Relaxed structures: P4/mmm BaNb4O6(001) on P4/nmm LaOCl(001)

1 cell of BaNb4O6(001) on 1 of LaOCl(001), with [010] along [100]; the film is strained by −2.0% and −2.0% in the plane and +1.5% along its normal. The learned potential PET-MAD placed the film on the substrate, for up to three pairs of terminations. DFT then relaxed up to 6 Å on each side of the interface, with the rest of the substrate held and the rest of the film rigid, and the same atoms of each slab alone.

The interface (2 Ba, 6 Cl, 6 La, 8 Nb and 18 O atoms), relaxed in r2SCAN+rVV10:
40
Lattice="4.0991 0 0 0 4.0991 0 0 0 50.4" pbc="T T F"
Cl 2.048 0.003 7.211
La 0.003 2.049 8.624
O 0.005 0.001 9.838
O 2.054 2.05 9.835
La 2.052 0.002 11.046
Cl 0 2.05 12.399
Cl 2.05 0 14.201
La 0 2.05 15.532
O 0 0 16.745
O 2.05 2.05 16.745
La 2.05 0 17.957
Cl 0 2.05 19.288
Cl 2.05 0 21.09
La 0.002 2.048 22.402
O 2.051 2.048 23.624
O 0.002 4.098 23.624
La 2.051 4.098 24.832
Cl 0.003 2.047 26.119
O 2.055 2.042 28.709
O 0.005 4.091 28.709
Nb 0.005 2.042 28.791
Nb 2.055 2.042 30.784
Nb 0.005 4.091 30.784
O 2.055 4.091 30.841
Nb 0.005 2.042 32.862
O 2.055 2.042 32.928
O 0.005 4.091 32.928
O 0.006 2.042 34.964
Ba 2.055 4.091 34.965
O 2.055 2.041 36.996
O 0.006 4.091 36.996
Nb 0.005 2.042 37.072
Nb 2.059 2.039 39.117
Nb 0.007 4.085 39.117
O 2.054 4.089 39.141
Nb 0.006 2.043 41.184
O 2.056 2.041 41.264
O 0.004 4.09 41.265
Ba 2.057 4.093 43.174
O 0 2.044 43.253

The strained slab of P4/mmm BaNb4O6(001) alone (2 Ba, 8 Nb and 12 O atoms), relaxed in r2SCAN+rVV10:
22
Lattice="4.0991 0 0 0 4.0991 0 0 0 28" pbc="T T F"
O 2.056 2.041 6.733
O 0.006 4.091 6.733
Nb 0.006 2.041 6.817
Nb 2.055 2.041 8.802
Nb 0.006 4.091 8.802
O 2.056 4.091 8.865
Nb 0.006 2.041 10.89
O 2.056 2.042 10.949
O 0.006 4.091 10.949
O 0.006 2.041 12.986
Ba 2.055 4.09 12.987
O 2.055 2.041 15.018
O 0.006 4.091 15.017
Nb 0.006 2.041 15.094
Nb 2.06 2.038 17.139
Nb 0.007 4.085 17.138
O 2.054 4.089 17.163
Nb 0.007 2.042 19.206
O 2.056 2.04 19.286
O 0.004 4.09 19.287
Ba 2.058 4.092 21.195
O 0.001 2.044 21.275

The interface (2 Ba, 6 Cl, 6 La, 8 Nb and 18 O atoms), relaxed in r2SCAN+rVV10:
40
Lattice="4.0991 0 0 0 4.0991 0 0 0 50.4" pbc="T T F"
Cl 2.048 0.003 6.858
La 0.003 2.049 8.272
O 0.005 0.001 9.486
O 2.054 2.05 9.483
La 2.052 0.002 10.694
Cl 0 2.05 12.046
Cl 2.05 0 13.849
La 0 2.05 15.18
O 0 0 16.392
O 2.05 2.05 16.392
La 2.05 0 17.604
Cl 0 2.05 18.935
Cl 2.05 0 20.738
La 4.094 2.046 22.037
O 2.043 2.046 23.28
O 4.093 4.095 23.28
La 2.042 4.095 24.468
Cl 4.089 2.043 25.872
Ba 3.963 1.988 29.048
O 1.925 4.039 28.981
O 1.916 1.987 30.989
Nb 1.917 4.037 31.033
O 3.967 4.036 30.988
Nb 1.916 1.986 33.121
O 3.966 1.987 33.098
Nb 3.965 4.036 33.121
O 1.912 1.987 35.24
Nb 1.917 4.037 35.163
O 3.968 4.036 35.24
Ba 3.966 1.987 37.27
O 1.917 4.037 37.269
O 1.916 1.986 39.286
Nb 1.917 4.036 39.342
O 3.966 4.032 39.286
O 3.968 1.984 41.323
Nb 1.919 1.978 41.454
Nb 3.967 4.034 41.455
Nb 1.92 4.041 43.408
O 1.914 1.987 43.53
O 3.966 4.036 43.527

The strained slab of P4/mmm BaNb4O6(001) alone (2 Ba, 8 Nb and 12 O atoms), relaxed in r2SCAN+rVV10:
22
Lattice="4.0991 0 0 0 4.0991 0 0 0 28" pbc="T T F"
O 1.907 4.032 6.716
Ba 3.957 1.981 6.827
O 1.907 1.982 8.729
O 3.956 4.031 8.729
Nb 1.907 4.031 8.789
Nb 1.907 1.982 10.867
O 3.957 1.982 10.859
Nb 3.956 4.032 10.867
Nb 1.908 4.032 12.908
O 1.903 1.982 12.985
O 3.958 4.031 12.985
Ba 3.957 1.982 15.015
O 1.908 4.032 15.014
O 1.907 1.982 17.031
O 3.957 4.028 17.032
Nb 1.908 4.031 17.087
O 3.959 1.979 19.069
Nb 1.909 1.973 19.199
Nb 3.958 4.029 19.2
Nb 1.911 4.036 21.153
O 1.905 1.982 21.275
O 3.957 4.031 21.272
